Relaxed crystal structures

CsKO2 (P-62m), relaxed in r2SCAN+rVV10:
{"group": "P-62m", "cell": {"a": 7.195, "c": 5.566}, "sites": [["Cs", "3f", 0.3819, 0, 0], ["K", "3g", 0.7016, 0, 0.5], ["O", "2e", 0, 0, 0.1362], ["O", "4h", "1/3", "2/3", 0.3647]]}

CsInS2 (R-3m), relaxed in r2SCAN+rVV10:
{"group": "R-3m", "cell": {"a": 3.929, "c": 23.825}, "sites": [["Cs", "3a", 0, 0, 0], ["In", "3b", 0, 0, 0.5], ["S", "6c", 0, 0, 0.2257]]}

CsRhO2 (P63/mmc), relaxed in r2SCAN+rVV10:
{"group": "P6_3/mmc", "cell": {"a": 3.314, "c": 12.274}, "sites": [["Cs", "2c", "1/3", "2/3", 0.25], ["Rh", "2a", 0, 0, 0], ["O", "4f", "1/3", "2/3", 0.5724]]}

CsRbAu2 (P4/mmm), relaxed in r2SCAN+rVV10:
{"group": "P4/mmm", "cell": {"a": 4.118, "c": 8.169}, "sites": [["Cs", "1a", 0, 0, 0], ["Rb", "1b", 0, 0, 0.5], ["Au", "2h", 0.5, 0.5, 0.2678]]}

CsInO2 (P4/nmm), relaxed in r2SCAN+rVV10:
{"group": "P4/nmm", "origin": 2, "cell": {"a": 4.049, "c": 9.659}, "sites": [["O", "2a", 0.75, 0.25, 0], ["In", "2c", 0.25, 0.25, 0.0927], ["O", "2c", 0.25, 0.25, 0.2968], ["Cs", "2c", 0.25, 0.25, 0.6307]]}

CsInO2 (P4/nmm), relaxed in r2SCAN:
{"group": "P4/nmm", "origin": 2, "cell": {"a": 4.054, "c": 9.892}, "sites": [["O", "2a", 0.75, 0.25, 0], ["In", "2c", 0.25, 0.25, 0.0912], ["O", "2c", 0.25, 0.25, 0.2909], ["Cs", "2c", 0.25, 0.25, 0.6336]]}
